Relaxed structures: Pbcm TlF(001) on F-43m InP(110)

3 cells of TlF(001) on 4 of InP(110), with [100] along [001]; the film is strained by +3.6% and −2.6% in the plane and −0.3% along its normal. The learned potential PET-MAD placed the film on the substrate, for up to three pairs of terminations. DFT then relaxed up to 6 Å on each side of the interface, with the rest of the substrate held and the rest of the film rigid, and the same atoms of each slab alone.

The interface (48 F, 44 In, 44 P and 48 Tl atoms), relaxed in r2SCAN+rVV10:
184
Lattice="0 5.886 0 -16.6482 0 0 0 0 56" pbc="T T F"
P -14.569 4.235 7.096
P -10.407 4.235 7.096
P -6.245 4.235 7.096
P -2.083 4.235 7.096
In -12.489 5.468 7.757
In -8.327 5.468 7.757
In -4.165 5.468 7.757
In -0.003 5.468 7.757
In -14.565 2.93 9.316
In -10.403 2.93 9.316
In -6.24 2.93 9.316
In -2.079 2.93 9.316
P -16.646 1.466 9.416
P -12.484 1.466 9.416
P -8.322 1.466 9.416
P -4.16 1.466 9.416
P -14.566 4.383 11.45
P -10.404 4.383 11.45
P -6.242 4.383 11.45
P -2.08 4.383 11.45
In -16.646 5.865 11.51
In -12.484 5.865 11.51
In -8.322 5.865 11.51
In -4.16 5.865 11.51
P -12.486 1.472 13.556
P -8.324 1.472 13.556
P -4.162 1.472 13.556
P 0 1.472 13.556
In -14.567 2.943 13.556
In -10.405 2.943 13.556
In -6.243 2.943 13.556
In -2.081 2.943 13.556
In -12.486 0 15.637
In -8.324 0 15.637
In -4.162 0 15.637
In 0 0 15.637
P -14.567 4.415 15.637
P -10.405 4.415 15.637
P -6.243 4.415 15.637
P -2.081 4.415 15.637
P -12.486 1.472 17.718
P -8.324 1.472 17.718
P -4.162 1.472 17.718
P 0 1.472 17.718
In -14.567 2.943 17.718
In -10.405 2.943 17.718
In -6.243 2.943 17.718
In -2.081 2.943 17.718
In -12.486 0 19.799
In -8.324 0 19.799
In -4.162 0 19.799
In 0 0 19.799
P -14.567 4.415 19.799
P -10.405 4.415 19.799
P -6.243 4.415 19.799
P -2.081 4.415 19.799
P -12.486 1.472 21.88
P -8.324 1.472 21.88
P -4.162 1.472 21.88
P 0 1.472 21.88
In -14.567 2.943 21.88
In -10.405 2.943 21.88
In -6.243 2.943 21.88
In -2.081 2.943 21.88
In -8.347 5.856 23.923
In -4.159 5.858 23.925
In -0.001 5.875 23.948
In -12.485 0.003 23.953
P -14.565 4.403 23.992
P -10.422 4.386 23.999
P -6.25 4.397 23.971
P -2.079 4.389 23.984
P -4.162 1.441 26.001
P -12.485 1.505 26.027
P -8.357 1.472 25.979
P -0.004 1.487 26.025
In -6.254 2.893 26.046
In -2.095 2.932 26.101
In -14.575 2.957 26.119
In -10.408 2.981 26.16
In -4.226 5.597 27.833
In -8.278 5.687 27.843
In -12.503 5.688 27.878
In -0.039 5.667 27.871
P -6.275 4.193 28.216
P -14.586 4.281 28.309
P -10.402 4.336 28.349
P -2.099 4.258 28.276
F -4.486 0.894 29.594
F -7.985 1.065 29.567
F -12.773 0.985 29.661
F -0.121 0.779 29.821
Tl -6.106 2.491 30.578
Tl -0.573 3.149 30.621
Tl -11.949 3.039 30.721
Tl -14.611 5.691 30.956
Tl -8.988 5.403 31.206
Tl -2.856 5.867 31.208
F -2.729 2.35 31.376
F -10.485 1.322 31.587
Tl -11.697 0.031 33.549
F -3.775 0.619 33.719
Tl -9.023 2.814 33.7
Tl -3.384 3.029 33.657
Tl -6.146 5.798 33.746
F -9.177 0.393 33.819
F -14.877 0.639 33.809
F -6.614 2.246 33.849
F -0.948 2.285 33.818
F -12.18 2.359 33.816
Tl -14.539 3.006 33.79
Tl -0.594 5.82 33.821
F -11.25 0.578 36.225
F -5.7 0.578 36.225
F -0.151 0.578 36.225
F -14.029 2.258 36.225
F -8.479 2.258 36.225
F -2.93 2.258 36.225
Tl -11.602 2.976 36.227
Tl -6.053 2.976 36.227
Tl -0.504 2.976 36.227
Tl -14.377 5.744 36.226
Tl -8.828 5.744 36.226
Tl -3.278 5.744 36.226
F -14.838 0.58 38.739
F -9.289 0.58 38.739
F -3.739 0.58 38.739
F -12.061 2.257 38.74
F -6.512 2.257 38.74
F -0.963 2.257 38.74
Tl -14.486 2.98 38.74
Tl -8.937 2.98 38.74
Tl -3.387 2.98 38.74
Tl -11.71 5.743 38.74
Tl -6.16 5.743 38.74
Tl -0.611 5.743 38.74
F -11.25 0.578 41.253
F -5.7 0.578 41.253
F -0.151 0.578 41.253
F -14.029 2.258 41.252
F -8.479 2.258 41.252
F -2.93 2.258 41.252
Tl -11.602 2.976 41.254
Tl -6.053 2.976 41.254
Tl -0.504 2.976 41.254
Tl -14.377 5.744 41.253
Tl -8.828 5.744 41.253
Tl -3.278 5.744 41.253
F -14.838 0.58 43.766
F -9.289 0.58 43.766
F -3.739 0.58 43.766
F -12.061 2.257 43.768
F -6.512 2.257 43.768
F -0.963 2.257 43.768
Tl -14.486 2.98 43.767
Tl -8.937 2.98 43.767
Tl -3.387 2.98 43.767
Tl -11.71 5.743 43.767
Tl -6.16 5.743 43.767
Tl -0.611 5.743 43.767
Tl -11.543 2.954 46.306
Tl -5.993 2.954 46.306
Tl -0.444 2.954 46.306
Tl -14.316 5.761 46.307
Tl -8.767 5.761 46.307
Tl -3.217 5.761 46.307
F -11.251 0.506 46.363
F -5.702 0.506 46.363
F -0.152 0.506 46.363
F -14.034 2.33 46.365
F -8.485 2.33 46.365
F -2.935 2.33 46.365
F -14.763 0.535 48.732
F -9.213 0.535 48.732
F -3.664 0.535 48.732
F -11.995 2.308 48.735
F -6.445 2.308 48.735
F -0.896 2.308 48.735
Tl -14.386 2.906 48.857
Tl -8.837 2.906 48.857
Tl -3.288 2.906 48.857
Tl -11.606 5.825 48.858
Tl -6.056 5.825 48.858
Tl -0.507 5.825 48.858

The strained slab of Pbcm TlF(001) alone (48 F and 48 Tl atoms), relaxed in r2SCAN+rVV10:
96
Lattice="0 5.886 0 -16.6482 0 0 0 0 32" pbc="T T F"
Tl -11.748 2.894 7.146
Tl -6.197 2.894 7.145
Tl -0.65 2.893 7.148
Tl -14.521 5.809 7.135
Tl -8.972 5.81 7.135
Tl -3.422 5.808 7.135
F -11.362 0.526 7.263
F -5.812 0.529 7.262
F -0.265 0.527 7.26
F -14.143 2.29 7.264
F -8.588 2.291 7.265
F -3.041 2.289 7.265
F -14.873 0.49 9.633
F -9.325 0.491 9.634
F -3.773 0.49 9.633
F -12.1 2.318 9.641
F -6.551 2.318 9.638
F -1.002 2.319 9.639
Tl -14.59 2.942 9.695
Tl -9.041 2.942 9.694
Tl -3.491 2.943 9.695
Tl -11.811 5.747 9.688
Tl -6.261 5.748 9.689
Tl -0.711 5.749 9.688
F -11.288 0.565 12.233
F -5.739 0.565 12.233
F -0.189 0.565 12.233
F -14.068 2.244 12.232
F -8.518 2.244 12.232
F -2.969 2.244 12.232
Tl -11.641 2.963 12.235
Tl -6.092 2.963 12.235
Tl -0.542 2.963 12.235
Tl -14.416 5.731 12.233
Tl -8.866 5.731 12.233
Tl -3.317 5.731 12.233
F -14.877 0.567 14.746
F -9.327 0.567 14.746
F -3.778 0.567 14.746
F -12.1 2.244 14.748
F -6.551 2.244 14.748
F -1.001 2.244 14.748
Tl -14.525 2.967 14.748
Tl -8.975 2.967 14.748
Tl -3.426 2.967 14.748
Tl -11.748 5.73 14.747
Tl -6.199 5.73 14.747
Tl -0.65 5.73 14.747
F -11.288 0.565 17.26
F -5.739 0.565 17.26
F -0.189 0.565 17.26
F -14.068 2.244 17.26
F -8.518 2.244 17.26
F -2.969 2.244 17.26
Tl -11.641 2.963 17.262
Tl -6.092 2.963 17.262
Tl -0.542 2.963 17.262
Tl -14.416 5.731 17.26
Tl -8.866 5.731 17.26
Tl -3.317 5.731 17.26
F -14.877 0.567 19.773
F -9.327 0.567 19.773
F -3.778 0.567 19.773
F -12.1 2.244 19.775
F -6.551 2.244 19.775
F -1.001 2.244 19.775
Tl -14.525 2.967 19.775
Tl -8.975 2.967 19.775
Tl -3.426 2.967 19.775
Tl -11.748 5.73 19.775
Tl -6.199 5.73 19.775
Tl -0.65 5.73 19.775
Tl -11.581 2.941 22.314
Tl -6.032 2.941 22.314
Tl -0.483 2.941 22.314
Tl -14.354 5.748 22.314
Tl -8.805 5.748 22.314
Tl -3.256 5.748 22.314
F -11.29 0.493 22.37
F -5.74 0.493 22.37
F -0.191 0.493 22.37
F -14.073 2.317 22.372
F -8.523 2.317 22.372
F -2.974 2.317 22.372
F -14.801 0.521 24.74
F -9.252 0.521 24.74
F -3.702 0.521 24.74
F -12.033 2.294 24.743
F -6.484 2.294 24.743
F -0.934 2.294 24.743
Tl -14.425 2.893 24.864
Tl -8.876 2.893 24.864
Tl -3.326 2.893 24.864
Tl -11.645 5.811 24.866
Tl -6.095 5.811 24.866
Tl -0.546 5.811 24.866
